Relaxed structures from a DFT study of interstitial Cu at the As core of the 30° Shockley partial in GaAs (F-43m)

They can include metastable forms and reference structures, such as a clean host or a free molecule. Learned potentials proposed many of the starting structures, and made any amorphous part.

The defect in the dipole's cell (As288CuGa288, charge +1), relaxed in r2SCAN:
577
Lattice="21.4436 -19.6645 0.9696 20.3312 19.6645 -0.8532 0 0 16.0337" pbc="T T T"
As 12.501 9.425 -0.361
Ga 28.723 10.216 -0.286
As 17.202 6.135 -0.182
As 24.153 6.12 -0.151
Ga 19.525 6.944 -0.15
Ga 26.46 6.932 -0.205
As 19.491 9.395 -0.163
As 26.426 9.384 -0.209
Ga 14.839 10.226 -0.232
Ga 21.808 10.206 -0.157
As 14.858 12.683 -0.205
As 21.917 2.85 -0.071
Ga 17.286 3.687 -0.112
Ga 24.223 3.669 -0.097
As 21.804 12.66 -0.121
Ga 17.19 13.491 -0.131
Ga 24.113 13.472 -0.148
As 24.134 15.928 -0.074
Ga 22.03 0.399 0.045
As 17.251 15.945 -0.046
Ga 19.58 16.779 -0.018
Ga 15.228 0.403 0.058
Ga 26.86 -2.857 0.236
As 12.974 -0.47 0.159
Ga 12.994 -2.938 0.289
As 31.642 -3.584 0.394
Ga 10.729 -6.321 0.476
Ga 31.622 -6.063 0.494
As 10.76 -3.904 0.496
As 8.39 -7.013 0.598
Ga 6.096 -2.913 0.73
Ga 33.999 -2.806 0.861
As 6.109 -0.435 0.908
Ga 3.875 0.446 0.98
As 41.221 -0.423 1.1
Ga 38.931 0.412 1.16
As 4.22 2.887 1.202
As 34.161 -0.365 1.279
Ga 6.581 3.684 1.317
As 6.636 6.142 1.364
Ga 34.488 3.745 1.506
As 34.526 6.187 1.536
Ga 8.968 6.953 1.578
Ga 11.33 10.263 1.62
As 11.455 2.828 1.706
As 32.19 2.993 1.675
As 13.698 6.141 1.727
Ga 29.909 6.991 1.672
As 29.892 9.431 1.695
As 9.566 -0.636 1.838
Ga 13.774 3.69 1.82
As 27.623 6.132 1.791
Ga 16.03 6.954 1.809
As 16.005 9.408 1.786
As 22.962 9.387 1.843
Ga 18.332 10.216 1.84
Ga 25.272 10.196 1.805
As 25.26 12.648 1.837
As 18.443 2.857 1.917
As 25.384 2.854 1.911
Ga 20.756 3.672 1.922
Ga 27.682 3.675 1.85
As 20.683 6.123 1.863
Ga 22.997 6.934 1.854
As 18.34 12.671 1.876
Ga 20.66 13.487 1.894
As 23.221 -0.421 2.048
As 30.042 -0.409 1.954
Ga 25.522 0.402 2.009
As 20.707 15.942 1.978
Ga 23.02 16.773 1.961
As 16.284 -0.419 2.119
Ga 11.755 0.398 2.079
Ga 18.584 0.408 2.07
As 18.728 -16.789 2.208
Ga 21.038 -15.956 2.175
As 21.044 -3.686 2.19
Ga 16.414 -2.873 2.218
Ga 23.357 -2.871 2.191
As 21.103 -13.501 2.25
Ga 16.496 -12.671 2.312
Ga 23.42 -12.681 2.26
As 16.501 -10.22 2.335
As 23.447 -10.226 2.287
Ga 18.809 -9.406 2.29
Ga 25.77 -9.411 2.33
As 18.789 -6.953 2.274
As 25.766 -6.956 2.304
Ga 21.101 -6.138 2.256
As 14.12 -3.709 2.311
As 28.051 -3.677 2.283
Ga 30.372 -2.82 2.32
Ga 14.158 -6.166 2.354
Ga 28.09 -6.13 2.377
Ga 9.55 -3.034 2.438
Ga 32.169 0.654 2.377
As 30.446 -10.243 2.485
Ga 11.877 -9.45 2.468
As 11.864 -7.005 2.5
As 32.793 -6.929 2.535
Ga 7.231 -6.214 2.619
As 7.245 -3.768 2.678
Ga 35.136 -6.146 2.758
As 35.19 -3.69 2.843
Ga 7.476 0.41 2.785
Ga 37.545 -2.888 2.938
As 2.816 -0.426 2.987
Ga 0.534 0.422 3.041
As 37.788 -0.436 3.147
Ga 35.505 0.366 3.244
As 7.806 2.82 3.281
As 35.616 2.855 3.46
Ga 10.174 3.603 3.623
As 10.166 6.083 3.596
Ga 33.379 6.985 3.561
Ga 31.084 3.844 3.69
As 31.05 6.259 3.68
Ga 12.497 6.943 3.704
As 12.496 9.413 3.65
Ga 28.737 10.216 3.72
As 28.842 2.859 3.842
As 17.196 6.129 3.829
Ga 26.467 6.944 3.8
As 19.492 9.395 3.845
As 26.433 9.395 3.798
Ga 14.83 10.226 3.778
As 14.847 12.686 3.807
As 14.942 2.856 3.86
As 21.922 2.853 3.936
Ga 17.268 3.677 3.901
Ga 24.225 3.67 3.91
As 24.161 6.123 3.855
Ga 19.519 6.941 3.86
Ga 21.81 10.209 3.852
As 21.816 12.665 3.886
Ga 17.18 13.49 3.883
Ga 24.128 13.482 3.859
As 24.175 15.943 3.932
Ga 22.065 0.402 4.043
Ga 28.914 0.379 3.98
As 17.232 15.945 3.975
Ga 19.558 16.775 3.996
As 19.77 -0.418 4.065
As 26.628 -0.422 4.057
Ga 15.064 0.411 4.09
As 22.181 -16.782 4.172
Ga 17.576 -15.964 4.23
Ga 24.507 -15.947 4.184
As 17.58 -3.692 4.219
As 24.531 -3.692 4.219
Ga 19.882 -2.87 4.185
As 12.736 -0.432 4.196
As 17.638 -13.505 4.298
As 24.58 -13.494 4.267
Ga 19.946 -12.683 4.263
Ga 26.909 -12.682 4.33
As 19.963 -10.226 4.291
As 26.949 -10.221 4.347
Ga 22.278 -9.409 4.288
As 15.329 -6.966 4.342
As 22.264 -6.955 4.269
Ga 17.632 -6.144 4.28
Ga 24.584 -6.144 4.293
Ga 12.941 -2.886 4.301
Ga 26.848 -2.865 4.252
As 13.05 -10.244 4.439
Ga 15.349 -9.415 4.352
As 29.296 -6.926 4.408
As 31.659 -3.581 4.399
Ga 29.279 -9.395 4.461
Ga 10.673 -6.157 4.494
Ga 31.628 -6.061 4.5
As 10.644 -3.676 4.515
As 8.384 -6.999 4.607
Ga 6.16 -2.91 4.729
As 6.395 -0.444 4.838
Ga 34.039 -2.843 4.854
Ga 4.073 0.419 4.946
Ga 32.255 0.649 4.86
As 41.145 -0.425 5.133
Ga 38.858 0.416 5.205
As 4.242 2.876 5.201
As 34.378 -0.431 5.275
Ga 6.585 3.686 5.267
As 6.643 6.145 5.363
Ga 34.51 3.75 5.484
As 34.535 6.19 5.544
As 32.228 2.973 5.638
Ga 8.98 6.943 5.557
Ga 11.327 10.264 5.625
As 11.389 2.79 5.715
As 13.68 6.119 5.736
Ga 29.904 7 5.71
As 29.891 9.437 5.715
Ga 13.728 3.658 5.821
Ga 27.673 3.68 5.828
As 27.618 6.136 5.799
Ga 16.015 6.942 5.815
As 16 9.398 5.791
Ga 18.328 10.21 5.846
Ga 25.271 10.193 5.814
As 30.243 -0.351 5.948
As 18.446 2.858 5.92
As 25.378 2.854 5.92
Ga 20.758 3.672 5.929
As 20.686 6.123 5.87
Ga 22.998 6.934 5.859
As 22.962 9.385 5.851
As 25.256 12.644 5.85
As 18.343 12.665 5.879
Ga 20.662 13.486 5.897
Ga 18.599 0.409 6.041
Ga 25.485 0.401 6.047
As 20.714 15.942 5.976
Ga 23.027 16.779 5.954
As 16.306 -0.421 6.061
As 23.195 -0.424 6.074
As 18.713 -16.786 6.221
Ga 21.027 -15.953 6.186
As 21.041 -3.687 6.204
Ga 16.414 -2.874 6.21
Ga 23.352 -2.873 6.203
As 21.098 -13.498 6.26
Ga 16.502 -12.668 6.318
Ga 23.415 -12.672 6.269
As 16.503 -10.218 6.348
As 23.447 -10.218 6.295
Ga 18.81 -9.405 6.301
Ga 25.772 -9.403 6.339
As 18.788 -6.953 6.287
As 25.774 -6.946 6.312
Ga 14.162 -6.164 6.346
Ga 21.099 -6.14 6.268
As 14.121 -3.709 6.285
As 28.074 -3.655 6.288
Ga 30.401 -2.782 6.318
Ga 11.621 0.386 6.268
Ga 11.878 -9.452 6.443
As 11.868 -7.01 6.441
Ga 28.101 -6.114 6.383
As 30.449 -10.25 6.487
As 32.789 -6.928 6.546
Ga 7.226 -6.22 6.635
Ga 9.519 -3.013 6.629
As 7.223 -3.778 6.718
Ga 35.13 -6.144 6.777
As 35.174 -3.687 6.879
As 2.862 -0.418 6.92
Ga 37.524 -2.877 6.959
Ga 0.572 0.422 6.995
Ga 7.345 0.436 6.956
As 37.702 -0.418 7.204
As 9.512 -0.615 7.252
Ga 35.407 0.444 7.335
As 7.754 2.856 7.285
As 35.598 2.901 7.481
Ga 10.14 3.617 7.62
As 10.153 6.093 7.599
Ga 33.372 6.988 7.568
Ga 31.087 3.725 7.676
As 31.07 6.177 7.678
Ga 12.488 6.944 7.705
As 12.495 9.414 7.655
Ga 28.724 10.217 7.73
As 28.815 2.883 7.84
As 17.2 6.136 7.834
Ga 26.46 6.933 7.812
As 26.427 9.384 7.808
Ga 14.832 10.22 7.784
As 14.855 12.679 7.811
Ga 29 0.44 7.913
As 14.953 2.856 7.855
As 21.918 2.85 7.946
Ga 17.268 3.686 7.9
Ga 24.223 3.669 7.92
As 24.154 6.121 7.865
Ga 19.522 6.943 7.866
As 19.491 9.395 7.854
Ga 21.808 10.206 7.86
As 21.805 12.661 7.895
Ga 17.188 13.489 7.885
Ga 24.114 13.474 7.867
As 24.134 15.929 7.942
As 26.7 -0.409 8.033
As 17.249 15.944 7.971
Ga 19.578 16.778 7.998
As 19.729 -0.417 8.08
Ga 15.217 0.417 8.067
Ga 22.031 0.399 8.061
As 22.187 -16.782 8.171
Ga 17.575 -15.958 8.246
Ga 24.511 -15.95 8.179
As 17.565 -3.687 8.226
As 24.541 -3.684 8.225
Ga 19.87 -2.868 8.194
As 12.971 -0.454 8.151
As 17.636 -13.501 8.31
As 24.582 -13.496 8.265
Ga 19.945 -12.681 8.274
Ga 26.912 -12.686 8.328
As 19.967 -10.225 8.3
Ga 22.281 -9.406 8.297
As 22.271 -6.952 8.278
Ga 17.621 -6.142 8.289
Ga 24.59 -6.137 8.299
Ga 12.987 -2.918 8.303
Ga 26.86 -2.856 8.253
As 13.03 -10.226 8.447
As 26.948 -10.225 8.354
Ga 15.338 -9.415 8.36
As 15.314 -6.962 8.351
As 29.292 -6.928 8.415
As 31.642 -3.583 8.411
Ga 29.278 -9.398 8.461
Ga 10.729 -6.312 8.487
Ga 31.622 -6.062 8.511
As 10.759 -3.9 8.493
As 8.393 -7.013 8.613
Ga 6.095 -2.904 8.736
Ga 33.999 -2.806 8.878
As 6.133 -0.428 8.881
Ga 3.894 0.445 8.985
As 41.218 -0.424 9.117
Ga 38.929 0.412 9.178
As 4.211 2.888 9.216
As 34.161 -0.365 9.297
Ga 6.566 3.697 9.269
As 6.63 6.152 9.379
Ga 34.489 3.745 9.523
As 34.526 6.187 9.554
Ga 8.969 6.954 9.553
Ga 11.328 10.262 9.631
As 11.427 2.824 9.687
As 32.19 2.993 9.692
As 13.693 6.139 9.735
Ga 29.91 6.99 9.689
As 29.892 9.431 9.711
As 9.581 -0.622 9.778
Ga 13.745 3.687 9.81
As 27.623 6.132 9.807
Ga 16.025 6.952 9.822
As 16.003 9.406 9.801
Ga 25.272 10.197 9.821
As 18.441 2.857 9.925
As 25.384 2.854 9.928
Ga 20.754 3.672 9.937
Ga 27.682 3.675 9.867
As 20.683 6.123 9.879
Ga 22.997 6.935 9.87
As 22.963 9.388 9.859
Ga 18.33 10.215 9.855
As 25.262 12.65 9.852
As 18.34 12.67 9.892
Ga 20.659 13.486 9.91
As 30.042 -0.408 9.971
Ga 25.521 0.402 10.026
As 20.706 15.942 9.994
Ga 23.02 16.772 9.974
As 16.287 -0.418 10.121
As 23.22 -0.421 10.065
Ga 11.756 0.411 10.069
Ga 18.586 0.409 10.084
As 18.725 -16.789 10.225
Ga 21.033 -15.955 10.19
As 21.044 -3.686 10.206
Ga 16.416 -2.872 10.231
Ga 23.357 -2.871 10.208
As 21.102 -13.501 10.266
Ga 16.497 -12.671 10.329
Ga 23.418 -12.68 10.274
As 23.446 -10.225 10.304
Ga 18.81 -9.406 10.307
Ga 25.768 -9.408 10.345
As 18.789 -6.954 10.29
As 25.765 -6.954 10.321
Ga 21.101 -6.138 10.273
As 14.123 -3.708 10.317
As 28.051 -3.675 10.3
Ga 30.372 -2.819 10.337
As 16.502 -10.22 10.352
Ga 14.159 -6.165 10.367
Ga 28.09 -6.129 10.392
Ga 9.55 -3.014 10.415
Ga 32.169 0.654 10.394
As 30.445 -10.241 10.493
Ga 11.877 -9.451 10.483
As 11.865 -7.006 10.509
As 32.793 -6.929 10.551
Ga 7.233 -6.21 10.63
As 7.25 -3.764 10.682
Ga 35.136 -6.146 10.774
Ga 7.494 0.414 10.757
As 35.19 -3.69 10.86
Ga 37.545 -2.889 10.955
As 2.823 -0.427 10.99
Ga 0.539 0.421 11.053
As 37.788 -0.436 11.165
Ga 35.505 0.366 11.262
As 7.789 2.832 11.257
As 35.616 2.855 11.478
Ga 10.144 3.64 11.575
As 10.158 6.108 11.589
Ga 33.379 6.985 11.578
Ga 31.084 3.844 11.707
As 31.051 6.259 11.697
Ga 12.498 6.943 11.708
As 12.497 9.414 11.665
Ga 28.737 10.216 11.736
As 17.195 6.128 11.842
Ga 26.467 6.944 11.817
As 26.432 9.396 11.814
Ga 14.831 10.227 11.793
As 14.848 12.687 11.823
As 14.942 2.852 11.851
As 28.842 2.859 11.859
Ga 17.272 3.676 11.91
Ga 24.224 3.669 11.926
As 24.161 6.123 11.871
Ga 19.52 6.941 11.876
As 19.492 9.394 11.861
Ga 21.81 10.208 11.868
As 21.815 12.665 11.901
Ga 17.18 13.49 11.899
Ga 24.127 13.481 11.873
As 24.174 15.941 11.947
Ga 28.913 0.379 11.997
As 21.922 2.853 11.951
As 17.233 15.945 11.992
Ga 19.56 16.775 12.013
As 19.769 -0.418 12.08
As 26.627 -0.422 12.074
Ga 15.086 0.41 12.096
Ga 22.065 0.402 12.059
As 22.175 -16.782 12.187
Ga 17.576 -15.964 12.248
Ga 24.497 -15.947 12.192
As 17.581 -3.692 12.233
As 24.531 -3.692 12.236
Ga 19.883 -2.87 12.202
As 12.758 -0.444 12.169
As 17.638 -13.505 12.316
As 24.576 -13.494 12.281
Ga 19.946 -12.683 12.28
Ga 26.904 -12.674 12.338
As 19.964 -10.227 12.308
Ga 22.278 -9.409 12.305
As 22.264 -6.955 12.287
Ga 17.633 -6.145 12.296
Ga 24.585 -6.144 12.311
Ga 12.957 -2.9 12.314
Ga 26.848 -2.865 12.269
As 26.946 -10.216 12.364
Ga 15.349 -9.416 12.368
As 15.329 -6.966 12.357
As 29.296 -6.925 12.423
As 31.659 -3.581 12.416
As 13.05 -10.243 12.456
Ga 29.278 -9.394 12.47
Ga 10.675 -6.165 12.5
Ga 31.628 -6.061 12.516
As 10.652 -3.677 12.494
As 8.383 -6.998 12.62
Ga 6.159 -2.917 12.728
As 6.396 -0.452 12.818
Ga 34.039 -2.843 12.871
Ga 32.255 0.649 12.878
Ga 4.071 0.416 12.951
As 41.15 -0.424 13.148
Ga 38.862 0.415 13.221
As 4.231 2.873 13.208
Ga 6.567 3.685 13.229
As 34.378 -0.431 13.292
As 6.634 6.143 13.372
Ga 34.51 3.75 13.502
Ga 8.964 6.955 13.542
As 34.534 6.191 13.561
Ga 11.329 10.265 13.638
As 11.414 2.862 13.672
As 32.228 2.973 13.656
Ga 29.904 7 13.727
As 29.89 9.438 13.732
Ga 27.673 3.68 13.845
As 13.681 6.121 13.75
As 27.618 6.136 13.816
Ga 16.022 6.943 13.831
As 16.001 9.4 13.808
Ga 25.27 10.19 13.831
As 18.446 2.857 13.933
As 25.377 2.854 13.937
Ga 13.822 3.665 13.851
Ga 20.759 3.671 13.944
As 20.686 6.123 13.886
Ga 22.998 6.933 13.875
As 22.961 9.385 13.868
Ga 18.33 10.21 13.862
As 25.252 12.641 13.867
As 18.343 12.665 13.896
Ga 20.663 13.486 13.914
As 30.243 -0.351 13.965
As 20.716 15.942 13.993
Ga 23.03 16.779 13.97
As 16.308 -0.424 14.078
As 23.194 -0.424 14.092
Ga 18.602 0.408 14.059
Ga 25.484 0.401 14.064
As 18.714 -16.786 14.239
Ga 21.028 -15.954 14.205
As 21.041 -3.687 14.221
Ga 16.419 -2.878 14.227
Ga 23.352 -2.873 14.221
As 21.098 -13.499 14.277
Ga 16.502 -12.668 14.335
Ga 23.415 -12.673 14.285
As 23.447 -10.219 14.313
Ga 18.81 -9.405 14.318
As 18.788 -6.953 14.305
As 25.774 -6.947 14.33
Ga 21.099 -6.14 14.285
As 14.126 -3.715 14.303
As 28.074 -3.657 14.305
Ga 30.401 -2.783 14.335
Ga 11.746 0.346 14.251
As 16.503 -10.218 14.365
Ga 25.772 -9.404 14.358
Ga 14.163 -6.171 14.363
Ga 28.102 -6.117 14.4
As 30.446 -10.242 14.502
Ga 11.877 -9.451 14.46
As 11.866 -7.007 14.457
As 32.789 -6.927 14.562
Ga 9.535 -3.117 14.619
Ga 7.223 -6.229 14.651
As 7.214 -3.782 14.729
Ga 35.131 -6.143 14.794
Cu 9.666 1.541 14.759
As 35.174 -3.686 14.896
As 2.868 -0.417 14.935
Ga 37.525 -2.877 14.975
Ga 0.576 0.422 15.01
Ga 7.257 0.374 14.976
As 37.704 -0.418 15.22
As 7.704 2.866 15.278
As 9.451 -0.723 15.376
Ga 35.409 0.444 15.352
As 35.599 2.901 15.498
As 10.152 6.173 15.616
Ga 33.372 6.989 15.584
Ga 31.086 3.725 15.692
Ga 10.268 3.754 15.694
As 31.07 6.178 15.695
Ga 12.516 6.961 15.73
Ga 29 0.439 15.929
As 14.971 2.846 15.895
As 28.814 2.883 15.857
As 26.7 -0.41 16.05
As 19.727 -0.417 16.099
As 22.192 -16.783 16.189
Ga 24.517 -15.949 16.196
As 17.564 -3.687 16.246
As 24.541 -3.684 16.242
Ga 19.87 -2.868 16.212
Ga 17.577 -15.959 16.264
As 17.637 -13.501 16.327
As 24.582 -13.497 16.283
Ga 19.946 -12.681 16.291
Ga 26.913 -12.692 16.346
As 19.967 -10.225 16.317
Ga 22.281 -9.407 16.315
As 22.271 -6.953 16.295
Ga 17.62 -6.142 16.307
Ga 24.591 -6.138 16.317
As 26.949 -10.23 16.372
Ga 15.337 -9.415 16.378
As 15.313 -6.962 16.37
As 29.292 -6.931 16.434
As 13.029 -10.224 16.464
Ga 29.278 -9.402 16.482
